Relaxed surfaces of Ga3AlTa2Sb2O16 (P2)

Miller indices refer to the conventional cell with roughly a = 4.6 Å, b = 11.1 Å, c = 5.0 Å, beta = 90.3°. A slab's termination, or an adsorbate's site, needn't be the most stable one. Unless it was free, the lattice is the bulk crystal's, which may come from another functional.

A (010) slab (1 Al, 3 Ga, 16 O, 2 Sb and 2 Ta atoms), relaxed in r2SCAN with the first 15 atoms held:
24
Lattice="4.5586 0 0 -0.0416 4.9598 0 0 0 24.7409" pbc="T T F"
O 1.093 1.043 6.211
O 3.424 3.916 6.211
Ga -0.021 2.48 6.74
Ta 2.279 0 7.267
O 3.32 1.583 7.791
O 1.197 3.377 7.791
O 1.227 0.841 8.985
O 3.29 4.119 8.985
Sb 2.259 2.48 9.363
Ga 0 0 10.275
O 3.515 1.633 10.562
O 1.002 3.326 10.562
O 1.018 0.905 11.744
O 3.499 4.055 11.744
Al -0.021 2.48 11.975
Sb 2.279 0 12.882
O 3.332 1.641 13.254
O 1.185 3.319 13.254
O 1.227 0.891 14.461
O 3.29 4.069 14.461
Ta 2.259 2.48 14.975
Ga 0 0 15.505
O 3.448 1.441 16.032
O 1.069 3.518 16.032

A (010) slab (1 Al, 3 Ga, 16 O, 2 Sb and 2 Ta atoms), relaxed in r2SCAN with the first 15 atoms held:
24
Lattice="4.5586 0 0 -0.0416 4.9598 0 0 0 24.7409" pbc="T T F"
O 3.447 1.443 6.215
O 1.07 3.517 6.215
Ga 0 0 6.732
Ta 2.259 2.48 7.275
O 1.227 0.888 7.778
O 3.29 4.072 7.778
O 3.336 1.652 9
O 1.181 3.308 9
Sb 2.279 0 9.348
Al -0.021 2.48 10.266
O 1.018 0.905 10.497
O 3.499 4.055 10.497
O 3.515 1.633 11.679
O 1.002 3.326 11.679
Ga 0 0 11.966
Sb 2.259 2.48 12.859
O 1.23 0.85 13.271
O 3.287 4.11 13.271
O 3.319 1.58 14.445
O 1.198 3.38 14.445
Ta 2.279 0 14.982
Ga -0.021 2.48 15.493
O 1.092 1.046 16.034
O 3.425 3.914 16.034

A (010) slab with H added as an adsorbate (2 Al, 6 Ga, 1 H, 32 O, 4 Sb and 4 Ta atoms, net moment 0.8 μB), relaxed in r2SCAN with the first 30 atoms held:
49
Lattice="4.517 4.9598 0 -4.6002 4.9598 0 0 0 24.7409" pbc="T T F"
O -1.111 1.443 6.215
O 1.07 3.517 6.215
O -1.153 6.403 6.215
O 1.028 8.477 6.215
Ga 0 0 6.732
Ga -0.042 4.96 6.732
Ta -2.3 2.48 7.275
Ta 2.259 2.48 7.275
O -1.269 4.072 7.778
O 3.29 4.072 7.778
O -3.373 5.847 7.778
O 1.186 5.847 7.778
O -1.223 1.652 9
O 1.181 3.308 9
O -1.265 6.612 9
O 1.14 8.268 9
Sb -2.321 4.96 9.348
Sb 2.238 4.96 9.348
Al -0.021 2.48 10.266
Al -0.062 7.44 10.266
O -1.06 4.055 10.497
O 3.499 4.055 10.497
O -3.582 5.864 10.497
O 0.977 5.864 10.497
O -1.044 1.633 11.679
O 1.002 3.326 11.679
O -1.085 6.593 11.679
O 0.961 8.286 11.679
Ga 0 0 11.966
Ga -0.042 4.96 11.966
Sb 2.187 7.397 12.846
Sb 2.262 2.49 12.877
O -1.232 4.121 13.337
O 3.281 4.123 13.29
O -3.356 5.815 13.299
O 1.149 5.758 13.319
O -1.225 1.557 14.487
O 1.224 3.357 14.523
O 1.168 8.34 14.462
O -1.335 6.64 14.555
Ta -2.174 4.877 14.907
Ta 2.203 4.996 15.008
Ga -0.039 2.5 15.511
Ga -0.057 7.509 15.535
O -1.095 3.906 16.107
O 3.501 4.048 16.105
O 1.04 6.043 16.071
O -3.618 5.989 16.192
H 0.314 0.357 16.454

A (010) slab with H added as an adsorbate (2 Al, 6 Ga, 1 H, 32 O, 4 Sb and 4 Ta atoms, net moment 0.8 μB), relaxed in r2SCAN with the first 30 atoms held:
49
Lattice="4.517 4.9598 0 -4.6002 4.9598 0 0 0 24.7409" pbc="T T F"
O -1.134 3.916 6.211
O 3.424 3.916 6.211
O -3.507 6.003 6.211
O 1.051 6.003 6.211
Ga -0.021 2.48 6.74
Ga -0.062 7.44 6.74
Ta -2.321 4.96 7.267
Ta 2.238 4.96 7.267
O -1.239 1.583 7.791
O 1.197 3.377 7.791
O -1.28 6.543 7.791
O 1.155 8.337 7.791
O -1.269 4.119 8.985
O 3.29 4.119 8.985
O -3.373 5.801 8.985
O 1.186 5.801 8.985
Sb -2.3 2.48 9.363
Sb 2.259 2.48 9.363
Ga 0 0 10.275
Ga -0.042 4.96 10.275
O -1.044 1.633 10.562
O 1.002 3.326 10.562
O -1.085 6.593 10.562
O 0.961 8.286 10.562
O -1.06 4.055 11.744
O 3.499 4.055 11.744
O -3.582 5.864 11.744
O 0.977 5.864 11.744
Al -0.021 2.48 11.975
Al -0.062 7.44 11.975
Sb 2.201 4.907 12.862
Sb -2.317 4.972 12.894
O -1.187 1.668 13.318
O 1.142 3.254 13.305
O -1.272 6.613 13.274
O 1.16 8.286 13.28
O 3.303 4.042 14.506
O -3.346 5.822 14.535
O 1.2 5.865 14.493
O -1.319 4.169 14.568
Ta -2.136 2.399 14.881
Ta 2.217 2.516 14.998
Ga -0.039 5.034 15.549
Ga 4.504 4.97 15.52
O -1.061 1.435 16.093
O 1.054 3.559 16.067
O -1.083 6.53 16.104
O 0.923 8.454 16.184
H 0.252 7.782 16.441

A (010) slab (2 Al, 6 Ga, 32 O, 4 Sb and 4 Ta atoms), relaxed in HSE06+D4 with the first 30 atoms held:
48
Lattice="4.517 4.9598 0 -4.6002 4.9598 0 0 0 24.7409" pbc="T T F"
O -1.134 3.916 6.211
O 3.424 3.916 6.211
O -3.507 6.003 6.211
O 1.051 6.003 6.211
Ga -0.021 2.48 6.74
Ga -0.062 7.44 6.74
Ta -2.321 4.96 7.267
Ta 2.238 4.96 7.267
O -1.239 1.583 7.791
O 1.197 3.377 7.791
O -1.28 6.543 7.791
O 1.155 8.337 7.791
O -1.269 4.119 8.985
O 3.29 4.119 8.985
O -3.373 5.801 8.985
O 1.186 5.801 8.985
Sb -2.3 2.48 9.363
Sb 2.259 2.48 9.363
Ga 0 0 10.275
Ga -0.042 4.96 10.275
O -1.044 1.633 10.562
O 1.002 3.326 10.562
O -1.085 6.593 10.562
O 0.961 8.286 10.562
O -1.06 4.055 11.744
O 3.499 4.055 11.744
O -3.582 5.864 11.744
O 0.977 5.864 11.744
Al -0.021 2.48 11.975
Al -0.062 7.44 11.975
Sb -2.321 4.96 12.861
Sb 2.238 4.96 12.861
O -1.232 1.637 13.231
O 1.191 3.323 13.231
O -1.274 6.596 13.231
O 1.149 8.283 13.231
O -1.274 4.068 14.426
O 3.285 4.068 14.426
O -3.368 5.851 14.426
O 1.191 5.851 14.426
Ta -2.3 2.48 14.936
Ta 2.259 2.48 14.936
Ga 0 0 15.453
Ga -0.042 4.96 15.453
O -1.112 1.441 15.981
O 1.07 3.519 15.981
O -1.153 6.401 15.981
O 1.029 8.479 15.981

A (010) slab with H added as an adsorbate (2 Al, 6 Ga, 1 H, 32 O, 4 Sb and 4 Ta atoms, net moment 1 μB), relaxed in HSE06+D4 with the first 30 atoms held:
49
Lattice="4.517 4.9598 0 -4.6002 4.9598 0 0 0 24.7409" pbc="T T F"
O -1.134 3.916 6.211
O 3.424 3.916 6.211
O -3.507 6.003 6.211
O 1.051 6.003 6.211
Ga -0.021 2.48 6.74
Ga -0.062 7.44 6.74
Ta -2.321 4.96 7.267
Ta 2.238 4.96 7.267
O -1.239 1.583 7.791
O 1.197 3.377 7.791
O -1.28 6.543 7.791
O 1.155 8.337 7.791
O -1.269 4.119 8.985
O 3.29 4.119 8.985
O -3.373 5.801 8.985
O 1.186 5.801 8.985
Sb -2.3 2.48 9.363
Sb 2.259 2.48 9.363
Ga 0 0 10.275
Ga -0.042 4.96 10.275
O -1.044 1.633 10.562
O 1.002 3.326 10.562
O -1.085 6.593 10.562
O 0.961 8.286 10.562
O -1.06 4.055 11.744
O 3.499 4.055 11.744
O -3.582 5.864 11.744
O 0.977 5.864 11.744
Al -0.021 2.48 11.975
Al -0.062 7.44 11.975
Sb 2.213 4.925 12.844
Sb -2.315 4.969 12.878
O 1.166 3.287 13.246
O -1.28 6.615 13.235
O -1.205 1.633 13.264
O 1.156 8.295 13.254
O 3.301 4.059 14.433
O 1.216 5.822 14.39
O -1.338 4.196 14.514
O -3.355 5.862 14.477
Ta -2.163 2.404 14.861
Ta 2.237 2.517 14.942
Ga -0.026 0.046 15.451
Ga -0.029 5.037 15.452
O 1.066 3.561 15.986
O -1.062 6.549 16.023
O -1.078 1.435 16.051
O 0.906 8.526 16.149
H 0.252 7.85 16.411
